Relaxed point defects in AlN (Fm-3m)

Each is one defect in a periodic cell, named by the atoms that it adds and removes. Nearby atoms may have rearranged, and its site needn't be the most stable one. Unless it was free, the lattice is the bulk crystal's, which may come from another functional.

Fe in place of one Al atom (Al38FeN39, charge -1), loosely relaxed in r2SCAN:
78
Lattice="-6.0568 4.0379 6.0568 -6.0568 -6.0568 4.0379 6.0568 4.0379 6.0568" pbc="T T T"
N -2.02 -2.018 2.014
Al -1.997 -0.001 1.994
N 0.001 -0.002 2.07
Al -4.058 -4.059 4.033
N -4.034 -2.015 4.032
Al -2.021 -2.019 4.031
Al -4.036 0.002 4.036
N -2.023 0.003 4.038
Al 0.001 0.001 4.04
N -4.035 2.02 4.034
Al -2.013 2.018 4.033
N 0.003 2.023 4.039
Al 2.019 2.016 4.035
Al -6.055 -4.062 6.031
N -2.023 -2.024 6.048
N 0.002 -0.001 6.05
N -4.035 -4.041 6.051
N -6.057 -2.019 6.054
Al -4.036 -2.023 6.051
Al -6.055 -0.011 6.054
N -4.031 -0.006 6.054
Al -2.019 -0.003 6.055
N -6.055 1.959 6.053
Al -4.057 2.037 6.052
N -2.013 2.013 6.054
Al 0.002 2.014 6.058
N 2.017 2.011 6.056
N 0.003 4.036 6.053
Al 2.01 4.035 6.052
N 3.98 4.035 6.053
Al -6.058 2.04 8.049
N -8.07 -2.022 8.066
Al -6.054 -2.026 8.068
N -4.039 -2.024 8.067
Al -1.996 -2.022 8.092
Al -8.072 -0.002 8.072
N -6.055 -0.006 8.074
Al -4.039 -0.004 8.07
N -2.019 -0.003 8.072
Al 0 -0.025 8.093
N -4.038 2.019 8.068
Al -2.017 2.019 8.072
N 0 2.021 8.069
Al 2.017 2.019 8.073
Al -4.059 4.038 8.051
N -2.016 4.039 8.076
Al 0 4.041 8.076
N 2.016 4.039 8.076
N -10.032 -2.021 10.09
Al -8.061 -2.019 10.09
N -8.072 0.004 10.088
Al -6.058 0.002 10.086
N -4.043 0.003 10.087
Al -1.998 -0.025 10.087
N 0 0.056 10.089
N -6.057 2.018 10.092
Al -4.037 2.018 10.086
N -2.025 2.019 10.088
Al -0.001 2.026 10.09
N -4.033 4.039 10.096
Al -2.02 4.036 10.092
N 0 4.036 10.09
N -2.016 6.056 10.094
Al 0.003 6.077 10.112
Al -8.071 -0.001 12.108
N -6.055 -0.006 12.106
Al -4.039 -0.002 12.107
N -2.019 -0.005 12.104
Al -6.057 2.016 12.101
N -4.034 2.013 12.104
Al -2.019 2.013 12.106
Al -4.034 4.034 12.113
N -2.022 4.03 12.112
Al -1.996 6.075 12.113
N -6.054 2.016 14.071
Al -4.056 2.016 14.148
N -4.037 4.033 14.131
Fe -6.055 2.018 16.147

Fe in place of one Al atom (Al38FeN39, charge +1, atomic moments summing to 2 μB), loosely relaxed in r2SCAN:
78
Lattice="-6.0568 4.0379 6.0568 -6.0568 -6.0568 4.0379 6.0568 4.0379 6.0568" pbc="T T T"
N -2.013 -2.017 2.011
Al -2.028 -0.002 2.017
N 0.001 0.004 1.988
Al -4.028 -4.037 4.032
N -4.042 -2.021 4.036
Al -2.021 -2.021 4.029
Al -4.033 0.004 4.034
N -2.009 -0.002 4.032
N -4.04 2.022 4.037
Al -2.02 2.016 4.034
N 0 2.007 4.034
Al 2.021 2.016 4.034
Al 0.002 0 4.068
N -4.038 -4.044 6.049
N -6.056 -2.032 6.046
N -6.055 2.039 6.047
Al -6.056 -4.033 6.063
Al -4.033 -2.026 6.051
N -2.01 -2.02 6.054
Al -6.056 -0.036 6.052
N -4.042 -0.002 6.051
Al -2.021 -0.002 6.058
N 0.001 -0.01 6.067
Al -4.028 2.014 6.053
N -2.015 2.021 6.055
Al 0.001 2.016 6.059
N 2.017 2.02 6.055
N -4.042 4.036 6.053
Al 1.989 4.036 6.053
N -8.073 -2.023 8.075
Al -6.056 -2.026 8.068
N -4.039 -2.023 8.075
Al -2.028 -2.021 8.069
Al -8.075 -0.002 8.07
N -6.056 -0.001 8.057
Al -4.037 -0.002 8.069
N -2.013 -0.006 8.076
Al 0.001 0.004 8.073
Al -6.056 2.011 8.07
N -4.041 2.021 8.067
Al -2.017 2.017 8.073
N 0.001 2.017 8.085
Al 2.02 2.017 8.073
Al -4.026 4.036 8.075
N -2.016 4.038 8.068
Al 0.001 4.042 8.074
N 2.018 4.038 8.068
Al -8.044 -2.021 10.09
N -6.056 -2.021 10.09
N -2.013 -2.021 10.09
N -8.072 -0.005 10.088
Al -6.056 0 10.083
N -4.039 -0.006 10.087
Al -2.026 0.001 10.09
N 0.001 -0.023 10.096
N -6.056 2.026 10.076
Al -4.034 2.017 10.085
N -2.013 2.017 10.092
Al 0.001 2.05 10.09
N -4.043 4.035 10.089
Al -2.021 4.042 10.091
N 0.002 4.047 10.096
Al 0.001 6.047 10.08
N -2.017 6.059 10.094
Al -8.076 -0.001 12.109
N -6.055 0.008 12.108
Al -4.035 -0.001 12.108
N -2.016 -0.006 12.106
Al -6.056 2.016 12.074
N -4.045 2.018 12.111
Al -2.022 2.011 12.109
Al -4.034 4.036 12.115
N -2.013 4.036 12.107
Al -2.026 6.052 12.111
Al -4.027 2.017 14.126
N -4.042 4.033 14.133
N -6.056 2.01 14.154
Fe -6.056 2.017 16.147

Fe in place of one Al atom (Al38FeN39, charge +3, atomic moments summing to 2.1 μB), loosely relaxed in r2SCAN:
78
Lattice="-6.0568 4.0379 6.0568 -6.0568 -6.0568 4.0379 6.0568 4.0379 6.0568" pbc="T T T"
N -2.012 -2.016 2.007
Al -2.037 -0.002 2.028
N 0.001 -0.001 1.975
Al -4.02 -4.022 4.034
N -4.044 -2.02 4.036
Al -2.021 -2.02 4.027
Al -4.036 0.005 4.034
N -2.009 -0.003 4.032
N -4.041 2.025 4.04
Al -2.017 2.016 4.033
N 0.001 2.003 4.034
Al 2.02 2.016 4.033
Al 0.001 -0.002 4.081
N -4.041 -4.047 6.046
N -6.056 -2.037 6.044
N -4.045 -0.001 6.05
Al -6.056 -4.027 6.067
Al -4.034 -2.027 6.052
N -2.009 -2.02 6.054
Al -6.056 -0.051 6.054
Al -2.021 -0.003 6.06
N 0.001 -0.008 6.068
Al -4.019 2 6.052
N -2.019 2.025 6.054
Al 0.001 2.017 6.059
N 2.021 2.024 6.055
N -6.056 2.056 6.052
Fe -6.056 4.035 6.055
N -8.076 -2.023 8.079
Al -6.056 -2.028 8.068
N -4.036 -2.023 8.079
Al -2.036 -2.02 8.058
Al -8.075 -0.004 8.071
N -6.055 -0.004 8.055
Al -4.035 -0.004 8.071
N -2.011 -0.006 8.079
Al 0.001 0.014 8.065
Al -6.056 2 8.08
N -4.043 2.021 8.063
Al -2.018 2.018 8.071
N 0.001 2.019 8.087
Al 2.019 2.018 8.072
Al -4.018 4.035 8.085
N -2.02 4.038 8.064
Al 0.001 4.043 8.073
N 2.021 4.038 8.064
N -10.129 -2.021 10.09
Al -8.026 -2.021 10.09
N -6.055 -2.021 10.09
Al -4.085 -2.021 10.09
N -1.982 -2.021 10.09
N -8.076 -0.01 10.088
Al -6.056 -0.002 10.084
N -4.037 -0.01 10.088
Al -2.035 0.015 10.091
N 0.001 -0.038 10.091
N -6.055 2.024 10.075
Al -4.033 2.017 10.084
N -2.01 2.017 10.092
Al 0.001 2.066 10.087
N -4.046 4.035 10.089
Al -2.02 4.043 10.091
N 0.001 4.053 10.097
Al 0.001 6.044 10.076
N -2.014 6.062 10.097
Al -8.075 -0.001 12.109
N -6.056 0.012 12.109
Al -4.037 -0.001 12.109
N -2.013 -0.009 12.103
Al -6.056 2.017 12.064
N -4.046 2.018 12.11
Al -2.02 2.011 12.109
Al -4.034 4.035 12.116
N -2.01 4.037 12.107
Al -2.036 6.038 12.109
Al -4.019 2.018 14.115
N -4.042 4.031 14.136
N -6.056 2.017 14.165

Fe in place of one Al atom (Al38FeN39, charge -3, atomic moments summing to 2.2 μB), loosely relaxed in r2SCAN:
78
Lattice="-6.0568 4.0379 6.0568 -6.0568 -6.0568 4.0379 6.0568 4.0379 6.0568" pbc="T T T"
Fe 0.001 0.005 0.011
N -2.019 -2.019 2.012
Al -1.96 0.001 1.955
N 0.001 -0.003 2.201
Al -4.092 -4.097 4.03
N -4.02 -2.005 4.025
Al -2.023 -2.015 4.026
Al -4.031 0.006 4.038
N -4.036 2.02 4.036
Al -2.013 2.015 4.038
N 0.001 2.038 4.046
Al 2.014 2.015 4.038
N -2.034 0.007 4.051
Al 0.001 0.005 4.067
Al -6.056 -4.103 5.987
N -4.037 -4.043 6.049
Al -4.032 -2.029 6.047
N -2.033 -2.031 6.038
N 0.001 0.003 6.043
N -6.055 -2.01 6.055
Al -6.056 -0.032 6.06
N -4.021 -0.017 6.06
Al -2.024 -0.008 6.06
N -6.056 1.838 6.053
N -2.001 1.999 6.058
Al 0.001 2.001 6.061
N 2.003 2 6.058
Al -4.092 2.073 6.055
Al -6.056 2.08 8.012
Al -4.094 4.038 8.012
N -8.057 -2.027 8.052
Al -6.055 -2.033 8.055
N -4.054 -2.027 8.053
Al -1.963 -2.024 8.128
Al 0.001 -0.063 8.129
Al -8.071 -0.007 8.07
N -6.056 -0.015 8.09
Al -4.042 -0.007 8.07
N -2.02 -0.004 8.074
N -4.036 2.019 8.069
Al -2.014 2.022 8.073
N 0.001 2.033 8.05
Al 2.016 2.023 8.072
N -2.002 4.042 8.088
Al 0.002 4.048 8.086
N 2.005 4.043 8.089
N -9.911 -2.022 10.087
Al -8.042 -2.021 10.09
N -6.056 -2.021 10.09
Al -4.07 -2.021 10.09
N -2.201 -2.021 10.088
Al -1.961 -0.058 10.087
N -8.057 0.016 10.085
Al -6.055 0.014 10.081
N -4.052 0.016 10.084
N 0.002 0.182 10.083
N -6.056 2.01 10.104
Al -4.032 2.023 10.084
N -2.036 2.034 10.082
Al 0.001 2.049 10.081
N -4.021 4.045 10.107
Al -2.024 4.044 10.095
N 0.001 4.026 10.085
N -2.02 6.058 10.093
Al 0.001 6.114 10.151
Al -8.072 -0.001 12.104
N -6.056 -0.022 12.098
Al -4.041 -0.001 12.104
N -2.019 -0.005 12.106
Al -6.055 2.009 12.081
N -4.02 2.008 12.095
Al -2.022 2.01 12.103
Al -4.031 4.031 12.117
N -2.035 4.021 12.117
Al -1.963 6.112 12.112
N -6.055 2.015 13.953
N -4.035 4.035 14.13
Al -4.09 2.014 14.185

Fe in place of one Al atom (Al38FeN39, charge -2, atomic moments summing to 3 μB), loosely relaxed in r2SCAN:
78
Lattice="-6.0568 4.0379 6.0568 -6.0568 -6.0568 4.0379 6.0568 4.0379 6.0568" pbc="T T T"
N -2.018 -2.021 2.011
Al -1.998 -0.002 1.994
N 0.001 -0.005 2.154
Al -4.077 -4.072 4.034
N -4.018 -2.004 4.029
Al -2.019 -2.02 4.029
Al -4.034 0.004 4.038
N -2.027 0.005 4.042
N -4.035 2.019 4.032
Al -2.011 2.016 4.04
N 0.002 2.033 4.046
Al 2.015 2.016 4.042
Al 0.001 0 4.062
Al -6.056 -4.076 6.015
Al -4.034 -2.026 6.048
N -2.027 -2.027 6.044
N 0.001 0.004 6.049
N -6.056 1.846 6.048
N -4.036 -4.042 6.054
N -6.055 -2.012 6.063
Al -6.056 -0.035 6.057
N -4.018 -0.017 6.057
Al -2.019 -0.003 6.058
Al -4.077 2.049 6.051
N -2.008 2.004 6.057
Al 0 2.007 6.062
N 2.008 2.004 6.058
Al 1.999 4.036 6.053
N 3.904 4.036 6.052
Al -6.056 2.05 8.022
N -8.067 -2.026 8.061
Al -6.056 -2.031 8.064
N -4.044 -2.026 8.061
Al -1.998 -2.021 8.092
Al -8.071 -0.006 8.069
N -6.056 -0.019 8.088
Al -4.042 -0.006 8.07
N -2.019 -0.001 8.075
Al 0 -0.035 8.121
N -4.037 2.016 8.067
Al -2.014 2.022 8.073
N 0 2.034 8.055
Al 2.015 2.021 8.073
Al -4.056 4.036 8.051
N -2.01 4.042 8.082
Al 0.001 4.046 8.078
N 2.013 4.041 8.082
N -9.959 -2.021 10.09
Al -8.054 -2.02 10.09
N -6.056 -2.021 10.09
N -8.063 0.012 10.085
Al -6.055 0.008 10.08
N -4.047 0.012 10.085
Al -1.978 -0.034 10.091
N 0.001 0.169 10.095
N -6.056 2.011 10.094
Al -4.036 2.019 10.085
N -2.037 2.033 10.086
Al 0.001 2.05 10.085
N -4.027 4.043 10.099
Al -2.021 4.042 10.095
N 0.001 4.027 10.08
N -2.018 6.058 10.089
Al 0.002 6.091 10.128
Al -8.069 0 12.101
N -6.055 -0.017 12.097
Al -4.042 -0.001 12.102
N -2.019 -0.004 12.11
Al -6.056 2.015 12.082
N -4.027 2.011 12.101
Al -2.02 2.011 12.105
Al -4.036 4.035 12.115
N -2.037 4.019 12.114
Al -1.978 6.087 12.109
N -6.056 2.02 13.989
Al -4.056 2.017 14.149
N -4.038 4.036 14.133
Fe -6.056 2.017 16.147

Fe in place of one Al atom (Al38FeN39, atomic moments summing to 1 μB), loosely relaxed in r2SCAN:
78
Lattice="-6.0568 4.0379 6.0568 -6.0568 -6.0568 4.0379 6.0568 4.0379 6.0568" pbc="T T T"
N -2.015 -2.02 2.014
Al -2.017 0.001 1.999
N 0.002 -0.003 2.015
Al -4.036 -4.055 4.033
N -4.038 -2.022 4.034
Al -2.02 -2.021 4.032
Al -4.034 0.001 4.034
N -2.015 -0.002 4.031
Al 0.001 -0.002 4.049
N -4.038 2.016 4.033
Al -2.019 2.017 4.034
N 0.002 2.011 4.033
Al 2.022 2.017 4.035
Al -6.058 -4.045 6.049
N -6.055 -2.026 6.046
N -4.042 -4.04 6.052
Al -4.034 -2.022 6.052
N -2.015 -2.022 6.055
Al -6.056 -0.018 6.054
N -4.038 0.001 6.052
Al -2.02 -0.002 6.056
N 0.001 -0.008 6.057
N -6.057 2.016 6.055
Al -4.037 2.034 6.051
N -2.011 2.015 6.054
Al 0 2.013 6.057
N 2.011 2.015 6.054
Al 2.003 4.036 6.053
N 3.997 4.035 6.052
N -8.069 -2.021 8.069
Al -6.056 -2.027 8.066
N -4.044 -2.022 8.069
Al -2.019 -2.021 8.087
Al -8.075 -0.003 8.071
N -6.055 -0.003 8.064
Al -4.036 -0.004 8.071
N -2.015 -0.002 8.074
Al 0.001 -0.005 8.076
Al -6.056 2.02 8.067
N -4.04 2.017 8.069
Al -2.019 2.019 8.071
N 0.001 2.018 8.078
Al 2.02 2.018 8.071
Al -4.036 4.036 8.056
N -2.01 4.038 8.073
Al 0.002 4.041 8.076
N 2.014 4.037 8.074
N -10.052 -2.019 10.091
Al -8.058 -2.021 10.09
N -6.056 -2.021 10.09
N -8.066 0 10.088
Al -6.055 0.002 10.086
N -4.044 0.001 10.088
Al -2.017 -0.019 10.092
N 0.002 -0.001 10.088
N -6.056 2.023 10.086
Al -4.035 2.018 10.087
N -2.017 2.014 10.09
Al 0.001 2.033 10.088
N -4.039 4.037 10.089
Al -2.021 4.038 10.09
N 0.001 4.042 10.096
N -2.013 6.056 10.091
Al 0.003 6.061 10.094
Al -8.077 -0.002 12.107
N -6.056 0.003 12.11
Al -4.036 -0.002 12.108
N -2.016 -0.001 12.11
Al -6.056 2.016 12.094
N -4.04 2.017 12.112
Al -2.02 2.014 12.108
Al -4.034 4.037 12.111
N -2.016 4.037 12.108
Al -2.019 6.071 12.109
N -6.057 2.018 14.128
Al -4.037 2.015 14.145
N -4.04 4.035 14.129
Fe -6.056 2.017 16.147

Fe in place of one Al atom (Al38FeN39, charge +2, atomic moments summing to 2.9 μB), loosely relaxed in r2SCAN:
78
Lattice="-6.0568 4.0379 6.0568 -6.0568 -6.0568 4.0379 6.0568 4.0379 6.0568" pbc="T T T"
N -2.012 -2.014 2.007
Al -2.036 0 2.032
N 0.001 0 1.977
Al -4.019 -4.022 4.032
N -4.045 -2.021 4.035
Al -2.022 -2.02 4.028
Al -4.035 0.004 4.035
N -2.009 -0.003 4.032
N -4.041 2.024 4.041
Al -2.017 2.016 4.034
N 0.002 2.005 4.033
Al 2.02 2.015 4.035
Al 0 0 4.082
N -4.042 -4.046 6.045
N -6.055 -2.038 6.043
Al -6.056 -4.028 6.069
Al -4.033 -2.027 6.05
N -2.008 -2.02 6.054
Al -6.055 -0.051 6.056
N -4.045 -0.001 6.051
Al -2.021 -0.002 6.058
N 0.002 -0.011 6.068
Al -4.018 2 6.054
N -2.018 2.026 6.055
Al 0.001 2.015 6.058
N 2.02 2.025 6.056
N -6.056 2.054 6.054
Al -1.969 4.036 6.053
N -8.076 -2.024 8.079
Al -6.056 -2.029 8.067
N -4.036 -2.024 8.079
Al -2.037 -2.022 8.054
Al -8.075 -0.004 8.07
N -6.055 -0.003 8.057
Al -4.036 -0.004 8.07
N -2.011 -0.008 8.079
Al 0.001 0.014 8.06
Al -6.056 2.001 8.083
N -4.044 2.023 8.064
Al -2.019 2.019 8.072
N 0 2.018 8.086
Al 2.02 2.019 8.073
Al -4.018 4.037 8.09
N -2.019 4.039 8.064
Al 0.001 4.043 8.075
N 2.022 4.039 8.063
N -10.13 -2.02 10.091
N -6.055 -2.021 10.09
Al -4.085 -2.021 10.09
N -1.981 -2.021 10.09
N -8.075 -0.01 10.087
Al -6.056 -0.001 10.084
N -4.037 -0.01 10.087
Al -2.037 0.015 10.089
N 0.001 -0.039 10.089
N -6.056 2.026 10.075
Al -4.033 2.018 10.085
N -2.01 2.016 10.092
Al 0.001 2.066 10.086
N -4.047 4.035 10.09
Al -2.022 4.042 10.092
N 0 4.054 10.1
Al 0.002 6.044 10.074
N -2.012 6.062 10.098
Al -8.075 0 12.108
N -6.056 0.01 12.109
Al -4.037 -0.001 12.108
N -2.014 -0.009 12.101
Al -6.055 2.015 12.061
N -4.046 2.017 12.111
Al -2.021 2.011 12.107
Al -4.033 4.035 12.115
N -2.009 4.036 12.108
Al -2.036 6.037 12.11
Al -4.018 2.016 14.111
N -4.043 4.03 14.136
N -6.056 2.016 14.166
Fe -6.056 2.017 16.147
